Relaxed point defects in CdMgPtO4 (P4122)

Each is one defect in a periodic cell, named by the atoms that it adds and removes. Nearby atoms may have rearranged, and its site needn't be the most stable one. Unless it was free, the lattice is the bulk crystal's, which may come from another functional.

Mg in place of one O atom (Cd16Mg17O63Pt16, charge +4), loosely relaxed in r2SCAN:
112
Lattice="-12.432 0 0 0 -12.432 0 -6.216 -6.216 8.8124" pbc="T T T"
Mg -6.238 -10.943 0.021
Pt -3.126 -10.822 0.043
Mg -12.429 -4.832 0.015
Pt -3.147 -4.752 0.033
Mg -6.24 -4.653 0.04
O -7.85 -12.177 0.132
O -1.633 -12.122 0.113
O -7.71 -9.407 0.173
O -1.605 -9.417 0.233
O -7.666 -6.208 0.211
O -1.683 -6.178 0.184
O -1.609 -3.464 0.157
O -7.84 -3.365 0.185
Cd -3.389 -7.731 0.553
Cd -10.892 -1.571 1.041
Cd -4.706 -1.527 1.096
Cd -10.901 -7.793 1.168
O -9.126 -10.772 1.943
O -12.602 -10.82 2.049
O -2.896 -4.712 2.047
O -9.208 -4.619 2.024
O -6.451 -10.832 2.08
O -2.861 -10.822 2.052
O -12.643 -4.673 2.06
O -6.492 -4.622 2.086
Mg -13.936 -12.422 2.173
Mg -7.765 -12.432 2.177
Pt -7.752 -9.322 2.237
Pt -1.548 -3.158 2.169
Pt -7.824 -3.101 2.198
O -2.866 -14.029 2.271
Pt -13.909 -9.317 2.302
Mg -7.896 -6.06 2.28
O -12.659 -1.628 2.268
O -6.501 -1.598 2.266
O -9.174 -13.991 2.398
O -9.047 -7.75 2.421
Mg -13.886 -6.218 2.371
O -12.583 -7.821 2.467
O -2.822 -7.802 2.562
Cd -10.9 -10.855 3.347
Cd -4.657 -10.81 3.289
Cd -4.703 -4.775 3.296
Cd -10.949 -4.652 3.372
O -14.04 -15.32 4.176
O -7.868 -15.3 4.216
O -14.077 -12.656 4.213
O -7.899 -12.618 4.236
O -7.713 -9.093 4.211
O -7.707 -6.461 4.249
Pt -3.168 -13.981 4.264
Mg -12.495 -13.94 4.344
Mg -6.253 -13.942 4.27
O -13.954 -9.123 4.319
Pt -9.395 -13.948 4.415
O -4.672 -12.643 4.386
Pt -9.263 -7.745 4.444
O -14.002 -6.452 4.406
O -4.7 -15.361 4.463
O -10.92 -12.636 4.549
Pt -15.523 -7.775 4.533
Mg -12.392 -7.724 4.516
O -10.941 -15.3 4.649
O -10.801 -9.083 4.642
O -4.628 -6.474 4.627
O -10.752 -6.419 4.601
O -4.664 -9.1 4.669
Mg -6.205 -7.731 4.734
Cd -13.958 -10.949 5.515
Cd -7.783 -10.901 5.531
Cd -7.8 -4.653 5.499
Cd -13.971 -4.626 5.516
O -15.936 -13.995 6.215
O -6.001 -14.045 6.27
Pt -4.733 -15.565 6.495
O -9.605 -13.952 6.468
Mg -4.764 -12.416 6.477
O -15.779 -7.832 6.539
O -9.497 -7.793 6.461
Mg -10.977 -12.372 6.565
O -12.167 -7.792 6.556
O -6.04 -17.075 6.739
Pt -10.957 -15.498 6.652
O -12.345 -13.985 6.721
Pt -17.111 -9.383 6.682
Pt -10.87 -9.322 6.659
O -5.995 -7.849 6.692
Mg -17.132 -6.223 6.681
Mg -10.895 -6.189 6.658
O -15.772 -17.046 6.78
O -12.237 -17.03 6.789
O -9.568 -16.983 6.82
O -15.753 -10.937 6.784
O -9.557 -10.898 6.825
O -6.036 -10.882 6.775
O -12.233 -10.804 6.804
Cd -7.636 -14.008 7.468
Cd -14.504 -13.96 7.609
Cd -13.953 -7.766 7.747
Cd -7.815 -7.782 7.857
O -17.083 -15.691 8.544
O -17.02 -12.348 8.607
O -17.029 -18.371 8.708
O -10.818 -18.378 8.714
O -10.975 -15.581 8.713
Mg -12.269 -13.911 8.745
O -10.968 -12.354 8.745
O -17.029 -9.673 8.679
O -10.837 -9.572 8.677
Mg -6.219 -17.072 8.801
Pt -15.547 -17.047 8.77
Pt -15.53 -10.996 8.81

Mg in place of one O atom (Cd16Mg17O63Pt16, charge -2), loosely relaxed in r2SCAN:
112
Lattice="-12.432 0 0 0 -12.432 0 -6.216 -6.216 8.8124" pbc="T T T"
Mg -0.128 -10.973 0.011
Mg -6.364 -10.923 0.03
O -1.702 -12.298 0.078
O -7.785 -6.03 0.102
O -1.534 -6.019 0.077
Pt -9.508 -10.988 0.232
O -1.807 -9.67 0.178
O -7.695 -3.33 0.178
O -1.528 -3.337 0.163
O -7.916 -12.294 0.252
O -7.97 -9.615 0.327
Cd -10.605 -7.636 0.896
Cd -4.632 -7.773 1.078
Cd -10.873 -1.566 1.118
Cd -4.548 -1.476 1.114
O -3.361 -11.601 1.869
O -9.061 -4.656 1.974
O -2.814 -4.688 1.981
O -12.546 -4.587 1.983
O -12.729 -10.863 2.094
O -6.483 -10.907 2.138
Mg -13.749 -6.264 2.144
O -6.362 -4.636 2.05
Mg -7.483 -12.605 2.155
Mg -1.583 -12.454 2.185
Pt -1.725 -9.351 2.168
Mg -7.643 -6.242 2.191
Pt -13.919 -3.137 2.194
Pt -7.689 -3.148 2.201
O -12.641 -14.021 2.324
Pt -7.851 -9.412 2.347
O -6.297 -7.687 2.336
O -2.865 -14.131 2.427
O -9.056 -14.026 2.379
O -9.059 -7.761 2.445
O -2.851 -7.673 2.361
O -6.294 -1.713 2.394
O -12.093 -7.452 2.461
Mg -11.762 -9.344 2.799
Cd -9.786 -11.231 3.003
Cd -4.657 -10.823 3.32
Cd -10.85 -4.715 3.26
Cd -4.583 -4.657 3.284
O -13.955 -15.309 4.21
O -7.768 -15.348 4.229
O -7.825 -12.632 4.211
O -13.901 -8.989 4.179
O -14.005 -6.317 4.219
O -14.042 -12.638 4.259
O -7.755 -9.045 4.346
Mg -6.166 -7.684 4.345
O -7.792 -6.39 4.293
Pt -15.531 -13.988 4.428
Pt -9.308 -13.997 4.395
Mg -12.423 -13.888 4.36
O -10.755 -12.583 4.432
Pt -15.491 -7.666 4.377
Mg -6.191 -13.967 4.456
O -10.841 -9.112 4.532
Pt -9.299 -7.703 4.451
Mg -12.41 -7.465 4.478
O -4.595 -6.384 4.542
O -10.864 -15.313 4.564
O -4.642 -15.333 4.624
O -4.618 -12.656 4.559
O -4.578 -9.051 4.562
O -10.748 -6.312 4.66
Cd -13.935 -10.815 5.393
Cd -7.712 -10.883 5.515
Cd -7.806 -4.665 5.548
Cd -14.069 -4.599 5.525
O -12.266 -13.978 6.435
O -9.569 -13.999 6.409
O -5.966 -7.79 6.429
O -15.712 -7.738 6.412
O -15.763 -14.006 6.465
O -6.058 -13.971 6.522
O -12.231 -7.813 6.454
O -9.548 -7.781 6.462
O -15.847 -17.033 6.639
Pt -10.956 -15.519 6.597
Pt -4.72 -15.531 6.645
Mg -10.921 -12.408 6.556
Mg -4.685 -12.405 6.561
Pt -17.052 -9.275 6.571
Pt -10.893 -9.324 6.586
Mg -10.951 -6.181 6.626
Mg -4.696 -6.162 6.608
O -12.299 -17.015 6.742
O -15.686 -10.805 6.732
O -12.222 -10.833 6.715
O -9.524 -10.849 6.75
O -5.952 -10.787 6.705
O -9.598 -17.011 6.759
O -6.064 -17.024 6.777
Cd -7.707 -7.808 7.655
Cd -13.961 -7.737 7.728
Cd -13.972 -14.107 7.77
Cd -7.813 -14.089 7.762
O -10.978 -15.801 8.622
O -10.783 -12.234 8.612
O -16.993 -12.131 8.558
O -17 -9.507 8.588
O -10.815 -9.535 8.604
O -11.064 -6.087 8.58
O -17.219 -18.517 8.661
O -17.195 -15.773 8.695
Pt -9.5 -17.257 8.791
Mg -12.38 -10.953 8.788
Mg -18.6 -10.896 8.758
Pt -15.467 -10.864 8.754
Pt -9.278 -10.909 8.777

Mg in place of one O atom (Cd16Mg17O63Pt16, charge +3, atomic moments summing to 0.8 μB), loosely relaxed in r2SCAN:
112
Lattice="-12.432 0 0 0 -12.432 0 -6.216 -6.216 8.8124" pbc="T T T"
Mg -6.243 -10.954 0.021
Pt -3.125 -10.835 0.035
Mg -6.068 -7.712 0.019
Mg -12.432 -4.823 0.014
Pt -9.319 -4.764 0
Pt -3.15 -4.744 0.033
Mg -6.244 -4.646 0.032
O -7.847 -12.191 0.138
O -1.633 -12.14 0.111
O -7.73 -9.431 0.15
O -1.608 -9.431 0.23
O -7.69 -6.176 0.196
O -1.691 -6.172 0.182
O -1.612 -3.45 0.159
O -7.838 -3.353 0.19
Cd -3.398 -7.728 0.563
Cd -10.886 -1.557 1.054
Cd -4.709 -1.527 1.096
Cd -10.88 -7.808 1.172
O -9.168 -10.841 1.963
O -2.868 -10.831 2.047
O -2.901 -4.708 2.048
O -9.195 -4.614 2.028
O -12.615 -10.833 2.052
O -6.429 -10.81 2.062
O -12.643 -4.666 2.059
O -6.482 -4.62 2.08
Mg -13.939 -12.427 2.176
Mg -7.773 -12.395 2.196
Pt -7.675 -9.245 2.198
Pt -1.548 -3.153 2.171
Pt -7.818 -3.092 2.203
O -6.499 -14.015 2.273
O -2.874 -14.031 2.28
Pt -13.915 -9.325 2.299
Mg -7.88 -6.073 2.282
O -12.66 -1.63 2.272
O -9.166 -13.994 2.405
O -12.587 -7.822 2.447
O -9.046 -7.725 2.409
Mg -13.882 -6.215 2.367
O -2.817 -7.79 2.556
Cd -10.885 -10.866 3.33
Cd -4.669 -10.817 3.282
Cd -4.702 -4.766 3.304
Cd -10.941 -4.655 3.369
O -14.04 -15.324 4.181
O -7.857 -15.303 4.223
O -14.076 -12.658 4.222
O -7.697 -9.069 4.208
Pt -3.169 -13.98 4.273
Mg -6.253 -13.935 4.286
O -7.888 -12.624 4.256
O -13.956 -9.125 4.314
O -7.712 -6.45 4.256
Pt -9.39 -13.953 4.42
Mg -12.494 -13.942 4.354
O -4.667 -12.64 4.402
Pt -9.269 -7.744 4.434
O -14.001 -6.451 4.4
O -4.7 -15.357 4.474
Pt -15.518 -7.779 4.53
Mg -12.39 -7.729 4.5
O -10.944 -15.302 4.65
O -10.927 -12.645 4.56
O -10.804 -9.095 4.63
O -4.626 -6.477 4.614
O -10.775 -6.417 4.59
O -4.652 -9.107 4.663
Mg -6.21 -7.741 4.692
Cd -13.964 -10.944 5.514
Cd -7.788 -10.868 5.498
Cd -7.795 -4.657 5.501
Cd -13.978 -4.63 5.527
O -15.931 -13.99 6.23
O -6.003 -14.038 6.293
Pt -4.733 -15.567 6.505
O -9.61 -13.96 6.47
Mg -4.768 -12.411 6.489
O -15.773 -7.833 6.532
O -12.177 -7.798 6.546
O -9.503 -7.799 6.456
Mg -10.983 -12.378 6.57
Pt -10.873 -9.32 6.647
Mg -10.897 -6.197 6.642
O -6.04 -17.074 6.744
Pt -10.959 -15.507 6.656
Pt -17.109 -9.377 6.679
O -5.991 -7.845 6.666
Mg -17.127 -6.221 6.673
O -15.776 -17.053 6.766
O -12.237 -17.039 6.787
O -9.566 -16.995 6.812
O -12.337 -13.994 6.759
O -15.753 -10.932 6.788
O -9.557 -10.897 6.821
O -6.045 -10.871 6.773
O -12.237 -10.806 6.799
Cd -7.649 -14.013 7.471
Cd -14.494 -13.969 7.625
Cd -13.955 -7.76 7.747
Cd -7.808 -7.783 7.827
O -17.083 -15.701 8.551
O -17.021 -12.34 8.62
O -17.036 -18.386 8.701
O -10.82 -18.392 8.7
O -10.953 -15.602 8.709
O -10.967 -12.349 8.746
O -17.041 -9.655 8.681
O -10.842 -9.566 8.669
Pt -15.546 -17.058 8.786
Mg -6.214 -17.089 8.808

Mg in place of one O atom (Cd16Mg17O63Pt16, charge +1, atomic moments summing to 1 μB), loosely relaxed in r2SCAN:
112
Lattice="-12.432 0 0 0 -12.432 0 -6.216 -6.216 8.8124" pbc="T T T"
O -7.784 -12.251 0.096
O -1.622 -12.214 0.053
Pt -9.329 -10.907 0.086
O -1.616 -9.529 0.123
O -7.785 -6.027 0.133
O -1.594 -5.988 0.141
Mg -12.389 -4.709 0.107
Pt -9.303 -4.696 0.076
O -7.797 -9.572 0.155
O -7.746 -3.344 0.179
O -1.561 -3.324 0.176
Cd -4.633 -1.542 1.031
Cd -10.869 -7.855 1.112
Cd -4.693 -7.766 1.078
Cd -10.866 -1.48 1.099
O -2.939 -10.854 1.947
O -12.694 -10.827 1.949
Mg -7.558 -12.516 2.034
O -6.404 -10.896 1.975
O -2.896 -4.616 2.003
Mg -1.565 -12.448 2.077
Pt -7.824 -9.456 2.146
Pt -1.586 -9.316 2.129
O -12.651 -4.609 2.122
O -9.031 -4.647 2.074
O -6.381 -4.619 2.078
Mg -7.656 -6.273 2.202
Mg -13.96 -6.212 2.202
Pt -13.969 -3.087 2.197
Pt -7.691 -3.105 2.2
O -12.641 -13.995 2.327
O -9.037 -13.962 2.333
O -12.665 -7.828 2.301
O -6.338 -14.045 2.353
O -2.893 -13.979 2.362
O -9.083 -7.831 2.365
O -6.33 -7.769 2.387
O -2.908 -7.783 2.377
Cd -4.703 -10.848 3.259
Cd -10.849 -4.678 3.291
Cd -4.637 -4.681 3.35
Mg -9.371 -10.877 3.727
Cd -12.151 -10.943 3.951
O -7.921 -12.387 4.125
O -14.005 -15.285 4.205
O -7.762 -15.253 4.216
O -13.965 -12.547 4.236
O -7.886 -9.299 4.226
O -13.978 -9.165 4.182
Pt -9.271 -13.901 4.342
Mg -12.436 -7.701 4.342
O -7.814 -6.478 4.285
O -14.031 -6.44 4.251
Mg -12.427 -13.983 4.359
Pt -15.521 -13.912 4.392
Mg -6.163 -13.886 4.398
O -10.639 -12.406 4.437
Pt -15.534 -7.773 4.403
Pt -9.299 -7.804 4.37
Mg -6.189 -7.767 4.38
O -10.784 -15.266 4.508
O -4.612 -15.254 4.541
O -10.723 -9.318 4.492
O -10.803 -6.473 4.48
O -4.6 -6.462 4.538
O -4.589 -12.564 4.578
O -4.623 -9.148 4.645
Cd -7.755 -4.664 5.444
Cd -14.008 -4.656 5.479
Cd -14.228 -10.859 5.636
Cd -7.568 -10.899 5.754
O -15.727 -13.984 6.412
O -12.195 -13.992 6.384
O -9.513 -13.966 6.363
O -12.207 -7.873 6.374
O -15.737 -7.799 6.426
O -9.532 -7.835 6.398
Pt -10.871 -15.519 6.532
O -6.029 -13.965 6.452
Pt -10.868 -9.364 6.546
O -5.994 -7.825 6.458
Mg -10.914 -6.231 6.539
O -15.823 -17.047 6.577
O -12.194 -17.036 6.647
Pt -4.675 -15.522 6.564
Mg -10.88 -12.45 6.603
O -12.215 -10.877 6.554
Mg -4.682 -6.19 6.59
O -9.542 -17.067 6.713
O -6.017 -17.021 6.683
Mg -17.122 -12.472 6.696
Pt -17.091 -9.308 6.68
O -9.505 -10.881 6.762
O -15.82 -10.882 6.911
O -5.912 -10.847 6.91
Cd -13.941 -14.014 7.7
Cd -7.762 -13.956 7.703
Cd -13.941 -7.774 7.677
Cd -7.749 -7.774 7.68
O -10.871 -15.741 8.546
O -10.845 -18.452 8.586
O -17.069 -18.446 8.635
O -17.075 -15.768 8.576
O -10.826 -12.217 8.627
O -10.879 -9.542 8.561
Mg -12.441 -17.137 8.722
Pt -9.35 -17.108 8.734
Mg -6.201 -17.138 8.735
O -17.039 -9.529 8.713
O -17.027 -12.241 8.783
Mg -12.415 -10.948 8.811
Pt -9.317 -10.888 8.798

Mg in place of one O atom (Cd16Mg17O63Pt16, charge -1, atomic moments summing to 0.9 μB), loosely relaxed in r2SCAN:
112
Lattice="-12.432 0 0 0 -12.432 0 -6.216 -6.216 8.8124" pbc="T T T"
Mg -0.124 -10.959 0.034
O -1.685 -12.296 0.083
O -7.785 -6.019 0.11
O -1.54 -6.028 0.086
O -7.893 -12.255 0.224
Pt -9.447 -10.92 0.205
O -1.803 -9.664 0.187
O -7.695 -3.322 0.179
O -1.541 -3.345 0.172
O -7.907 -9.573 0.251
Cd -10.671 -7.594 0.915
Cd -4.648 -7.79 1.076
Cd -10.879 -1.569 1.122
Cd -4.536 -1.479 1.107
O -3.365 -11.61 1.859
O -2.825 -4.692 1.988
O -12.555 -4.595 1.99
O -9.068 -4.647 1.975
Mg -7.459 -12.602 2.134
O -12.739 -10.855 2.108
O -6.47 -10.882 2.096
O -6.369 -4.652 2.056
Mg -1.587 -12.457 2.191
Pt -1.752 -9.35 2.178
Mg -13.777 -6.259 2.157
Mg -7.669 -6.24 2.188
Pt -13.925 -3.145 2.202
Pt -7.686 -3.148 2.201
O -12.646 -14.029 2.325
Pt -7.833 -9.392 2.256
O -6.368 -7.797 2.334
O -2.869 -14.138 2.438
O -9.042 -14.015 2.363
O -9.079 -7.775 2.41
O -2.887 -7.672 2.373
O -6.285 -1.717 2.389
O -12.132 -7.447 2.485
Mg -11.801 -9.332 2.824
Cd -9.792 -11.23 3.033
Cd -4.646 -10.823 3.317
Cd -10.857 -4.714 3.263
Cd -4.589 -4.647 3.285
O -13.963 -15.32 4.223
O -7.76 -15.347 4.227
O -7.828 -12.607 4.187
O -13.923 -8.98 4.189
O -14.039 -6.304 4.241
O -14.044 -12.644 4.264
O -7.781 -9.095 4.278
O -7.795 -6.412 4.276
Pt -15.532 -13.991 4.436
Pt -9.297 -13.994 4.383
Mg -6.183 -13.971 4.449
Mg -12.42 -13.895 4.355
O -10.746 -12.583 4.421
Pt -15.514 -7.663 4.391
Pt -9.303 -7.727 4.427
Mg -6.189 -7.704 4.376
O -10.829 -9.143 4.519
Mg -12.431 -7.446 4.494
O -10.845 -15.312 4.553
O -4.62 -12.657 4.556
O -4.595 -9.054 4.568
O -4.622 -6.377 4.554
O -10.737 -6.33 4.645
O -4.634 -15.349 4.651
Cd -13.935 -10.815 5.392
Cd -7.707 -10.886 5.532
Cd -7.783 -4.679 5.534
Cd -14.078 -4.596 5.555
O -12.24 -13.981 6.416
O -9.553 -13.997 6.396
O -9.535 -7.801 6.435
O -5.982 -7.795 6.447
O -15.725 -7.73 6.425
O -15.768 -14.004 6.473
O -6.047 -13.991 6.518
O -12.22 -7.818 6.454
Pt -10.932 -15.522 6.58
Mg -10.914 -12.413 6.559
Mg -4.682 -12.398 6.557
Pt -17.058 -9.275 6.579
Pt -10.887 -9.336 6.579
Mg -10.923 -6.188 6.61
Mg -4.717 -6.176 6.639
O -12.274 -17.022 6.716
O -9.573 -17.013 6.749
Pt -4.716 -15.531 6.674
O -15.685 -10.795 6.733
O -12.22 -10.84 6.715
O -5.954 -10.787 6.71
O -15.828 -17.049 6.776
O -6.057 -17.027 6.8
O -9.523 -10.862 6.754
Cd -13.955 -14.035 7.717
Cd -7.729 -7.815 7.673
Cd -13.957 -7.737 7.721
Cd -7.812 -14.09 7.762
O -10.958 -15.8 8.606
O -10.796 -12.245 8.626
O -16.996 -12.116 8.55
O -17.003 -9.501 8.592
O -10.815 -9.537 8.597
O -11.038 -6.097 8.56
O -17.164 -18.466 8.717
O -17.178 -15.747 8.724
Pt -9.484 -17.259 8.784
Mg -12.532 -17.142 8.803
Mg -18.608 -10.896 8.765
Pt -15.469 -10.854 8.755
Mg -12.382 -10.944 8.787
Pt -9.284 -10.919 8.785

Mg in place of one Pt atom (Cd16Mg17O64Pt15, charge -2), loosely relaxed in r2SCAN:
112
Lattice="-12.432 0 0 0 -12.432 0 -6.216 -6.216 8.8124" pbc="T T T"
Mg -12.375 -10.931 0.005
Mg -6.215 -4.716 -0.001
O -7.752 -12.256 0.134
O -1.6 -12.222 0.144
O -7.808 -6.012 0.127
O -1.599 -6.016 0.139
O -1.572 -9.551 0.187
O -7.748 -9.52 0.2
O -7.783 -3.339 0.178
O -1.573 -3.328 0.176
Cd -10.871 -7.822 1.067
Cd -4.683 -7.782 1.094
Cd -10.888 -1.512 1.066
Cd -4.696 -1.531 1.096
O -2.888 -10.862 2.021
O -9.102 -4.652 2.02
O -2.895 -4.648 2.019
Mg -7.752 -12.406 2.146
O -12.643 -10.833 2.088
O -9.086 -10.831 2.062
O -6.411 -10.825 2.074
O -12.64 -4.619 2.063
O -6.411 -4.621 2.065
Mg -13.925 -12.432 2.199
Pt -13.963 -9.322 2.203
Pt -7.753 -9.325 2.191
Mg -13.936 -6.219 2.205
Mg -7.713 -6.226 2.192
Pt -13.968 -3.106 2.202
Pt -7.748 -3.111 2.201
O -12.636 -14.04 2.349
O -12.631 -7.81 2.343
O -6.405 -7.791 2.349
O -9.114 -14.023 2.386
O -6.422 -14.037 2.358
O -2.892 -14.001 2.373
O -9.107 -7.78 2.391
O -2.891 -7.782 2.377
Cd -10.828 -10.876 3.267
Cd -4.671 -10.883 3.298
Cd -10.883 -4.663 3.299
Cd -4.662 -4.671 3.332
O -14.001 -15.319 4.218
O -7.793 -15.325 4.223
O -14 -9.103 4.225
O -7.792 -9.092 4.241
O -14.025 -12.628 4.266
O -7.809 -12.647 4.258
O -14.025 -6.417 4.266
O -7.815 -6.412 4.263
Pt -9.324 -13.963 4.402
Pt -3.105 -13.964 4.401
Mg -12.432 -13.933 4.405
Mg -6.215 -13.936 4.409
Pt -15.538 -7.748 4.406
Mg -12.43 -7.717 4.403
Pt -9.324 -7.741 4.41
Mg -6.216 -7.721 4.4
O -10.838 -12.633 4.543
O -4.614 -12.63 4.545
O -10.839 -6.411 4.543
O -10.862 -15.319 4.582
O -4.639 -15.31 4.565
O -10.858 -9.103 4.59
O -4.638 -9.11 4.585
O -4.621 -6.432 4.553
Cd -13.98 -10.879 5.51
Cd -7.769 -10.886 5.476
Cd -14.035 -4.659 5.541
Cd -7.761 -4.665 5.51
O -15.757 -13.999 6.42
O -9.54 -13.998 6.431
O -15.749 -7.809 6.422
O -9.539 -7.786 6.436
O -6.01 -7.824 6.449
O -12.231 -14.025 6.465
O -6.027 -14.004 6.461
O -12.227 -7.824 6.46
Pt -10.9 -15.538 6.605
Pt -4.685 -15.541 6.615
Mg -10.927 -12.434 6.603
Mg -4.718 -12.442 6.617
Pt -10.896 -9.323 6.606
Pt -4.684 -9.328 6.608
Mg -10.939 -6.216 6.609
O -15.778 -17.046 6.745
O -12.221 -17.049 6.719
O -6.022 -17.042 6.735
O -12.223 -10.835 6.746
O -6.02 -10.838 6.744
Mg -17.111 -6.192 6.659
O -9.543 -17.077 6.788
O -15.761 -10.868 6.79
O -9.536 -10.863 6.789
Cd -13.991 -14.037 7.74
Cd -7.748 -13.999 7.714
Cd -13.975 -7.73 7.741
Cd -7.735 -7.748 7.712
O -10.859 -15.766 8.622
O -17.116 -15.736 8.606
O -17.08 -9.555 8.63
O -10.858 -9.543 8.633
O -17.111 -18.473 8.671
O -10.832 -18.437 8.665
O -17.055 -12.228 8.683
O -10.833 -12.232 8.669
Mg -15.54 -17.162 8.809
Mg -12.489 -17.147 8.801
Pt -9.324 -17.116 8.811
Pt -15.539 -10.904 8.811
Pt -9.324 -10.903 8.81
Mg -6.216 -10.932 8.809

Mg in place of one Pt atom (Cd16Mg17O64Pt15, charge -1, atomic moments summing to 0.9 μB), loosely relaxed in r2SCAN:
112
Lattice="-12.432 0 0 0 -12.432 0 -6.216 -6.216 8.8124" pbc="T T T"
Mg -12.382 -10.934 0.008
Mg -6.216 -4.711 -0.001
O -7.758 -12.245 0.136
O -1.601 -12.22 0.142
O -7.81 -6.01 0.13
O -1.598 -6.014 0.138
O -7.74 -9.504 0.212
O -1.57 -9.549 0.188
O -7.786 -3.335 0.182
O -1.575 -3.327 0.178
Cd -10.886 -7.802 1.073
Cd -4.671 -7.779 1.09
Cd -10.892 -1.513 1.066
Cd -4.691 -1.533 1.093
O -2.89 -10.86 2.02
O -9.107 -4.647 2.018
O -2.895 -4.646 2.018
Mg -7.741 -12.42 2.145
O -12.645 -10.832 2.087
O -9.076 -10.815 2.085
O -6.413 -10.825 2.076
O -12.642 -4.618 2.063
O -6.416 -4.624 2.067
Mg -13.928 -12.433 2.198
Pt -13.965 -9.322 2.205
Pt -7.752 -9.328 2.188
Mg -13.937 -6.218 2.205
Mg -7.722 -6.22 2.192
Pt -13.969 -3.107 2.203
Pt -7.749 -3.113 2.204
O -12.638 -14.039 2.348
O -12.635 -7.811 2.347
O -6.419 -7.812 2.332
O -9.112 -14.02 2.386
O -6.416 -14.045 2.363
O -2.895 -14.002 2.381
O -9.111 -7.787 2.38
O -2.893 -7.781 2.38
Cd -10.848 -10.876 3.275
Cd -4.664 -10.888 3.302
Cd -10.887 -4.664 3.297
Cd -4.663 -4.673 3.32
O -14.004 -15.317 4.219
O -7.795 -15.325 4.227
O -14.009 -9.103 4.226
O -7.801 -9.111 4.218
O -14.031 -12.632 4.267
O -7.812 -12.647 4.261
O -14.03 -6.418 4.269
O -7.814 -6.421 4.259
Pt -9.322 -13.964 4.403
Pt -3.107 -13.964 4.405
Mg -12.431 -13.936 4.401
Mg -6.212 -13.941 4.407
Mg -12.433 -7.719 4.406
Pt -9.326 -7.75 4.401
Mg -6.218 -7.722 4.401
Pt -3.109 -7.747 4.407
O -10.831 -12.635 4.54
O -4.617 -12.636 4.549
O -10.831 -6.416 4.543
O -10.854 -15.32 4.582
O -4.629 -15.325 4.585
O -10.86 -9.103 4.589
O -4.639 -9.109 4.582
O -4.621 -6.43 4.55
Cd -13.978 -10.877 5.51
Cd -7.767 -10.889 5.49
Cd -14.018 -4.66 5.53
Cd -7.765 -4.672 5.507
O -15.752 -14.002 6.427
O -9.538 -13.998 6.43
O -15.751 -7.804 6.423
O -9.536 -7.787 6.427
O -6.017 -7.829 6.446
O -12.227 -14.028 6.461
O -6.014 -14.029 6.473
O -12.227 -7.823 6.462
Pt -10.897 -15.538 6.603
Pt -4.675 -15.543 6.621
Mg -10.925 -12.433 6.605
Mg -4.712 -12.437 6.616
Pt -10.895 -9.322 6.606
Pt -4.683 -9.328 6.604
Mg -10.935 -6.217 6.61
O -15.781 -17.028 6.729
O -12.219 -17.046 6.722
O -6.017 -17.036 6.733
O -12.221 -10.835 6.745
O -6.016 -10.839 6.741
Mg -17.12 -6.201 6.665
O -9.541 -17.074 6.787
O -15.757 -10.861 6.789
O -9.536 -10.861 6.79
Cd -13.98 -14.017 7.733
Cd -7.756 -13.997 7.719
Cd -13.974 -7.728 7.743
Cd -7.741 -7.75 7.716
O -10.86 -15.763 8.62
O -17.115 -15.723 8.601
O -17.078 -9.551 8.626
O -10.857 -9.542 8.631
O -17.107 -18.465 8.672
O -10.83 -18.436 8.665
O -17.054 -12.226 8.677
O -10.835 -12.23 8.67
Mg -15.543 -17.177 8.81
Mg -12.478 -17.151 8.8
Pt -9.323 -17.114 8.81
Pt -15.54 -10.9 8.809
Pt -9.324 -10.901 8.81
Mg -6.216 -10.928 8.809
